Relaxed point defects in Sc2InN (P63/mmc)

Each is one defect in a periodic cell, named by the atoms that it adds and removes. Nearby atoms may have rearranged, and its site needn't be the most stable one. Unless it was free, the lattice is the bulk crystal's, which may come from another functional.

One interstitial O atom (In18N18OSc36), relaxed in PBEsol with the lattice free:
73
Lattice="4.8502 8.4009 0 4.8502 -8.4009 0 0 0 -14.8888" pbc="T T T"
Sc 4.868 -4.624 -13.761
Sc 1.671 0.914 -13.761
Sc 8.065 0.914 -13.761
Sc 3.251 -1.865 -13.722
Sc 6.484 -1.865 -13.722
Sc 4.868 0.934 -13.722
Sc 3.241 3.729 -13.71
Sc 6.494 3.729 -13.71
Sc 4.868 6.547 -13.71
In 4.868 -6.533 -11.591
In 3.242 -3.702 -11.18
In 6.493 -3.702 -11.18
In 1.656 -0.955 -11.18
In 8.08 -0.955 -11.18
In 4.868 -0.932 -11.185
In 3.282 1.861 -11.18
In 6.454 1.861 -11.18
In 4.868 4.668 -11.17
O 4.868 -6.533 -9.526
Sc 4.868 -4.709 -8.63
Sc 3.252 -1.865 -8.63
Sc 6.484 -1.865 -8.63
Sc 4.868 0.933 -8.63
Sc 1.597 0.956 -8.63
Sc 8.138 0.956 -8.63
Sc 3.271 3.747 -8.628
Sc 6.464 3.747 -8.628
Sc 4.868 6.512 -8.628
N 3.245 -5.596 -7.384
N 1.639 -2.796 -7.441
N 4.868 -2.785 -7.428
N 0.018 -0.006 -7.384
N 3.263 -0.006 -7.428
N 6.472 -0.006 -7.428
N 1.641 2.805 -7.384
N 4.868 2.796 -7.441
N 3.247 5.604 -7.441
Sc 4.868 -6.533 -6.181
Sc 3.251 -3.734 -6.245
Sc 6.485 -3.734 -6.245
Sc 1.633 -0.931 -6.245
Sc 4.868 -0.932 -6.236
Sc 8.103 -0.931 -6.245
Sc 3.25 1.869 -6.245
Sc 6.486 1.869 -6.245
Sc 4.868 4.668 -6.244
In 4.868 -4.657 -3.719
In 3.249 -1.867 -3.729
In 6.487 -1.867 -3.729
In 1.642 0.93 -3.719
In 4.868 0.937 -3.729
In 8.093 0.93 -3.719
In 3.255 3.737 -3.728
In 6.481 3.737 -3.728
In 4.868 6.531 -3.728
Sc 4.868 -6.533 -1.212
Sc 3.243 -3.729 -1.215
Sc 6.493 -3.729 -1.215
Sc 1.633 -0.941 -1.215
Sc 4.868 -0.932 -1.22
Sc 8.102 -0.941 -1.215
Sc 3.259 1.873 -1.215
Sc 6.477 1.873 -1.215
Sc 4.868 4.668 -1.2
N 3.246 -5.597 -0.026
N 1.631 -2.801 -0.016
N 4.868 -2.786 -0.034
N 0.018 -0.004 -0.026
N 3.262 -0.005 -0.034
N 6.474 -0.005 -0.034
N 1.639 2.804 -0.026
N 4.868 2.806 -0.016
N 3.255 5.6 -0.016
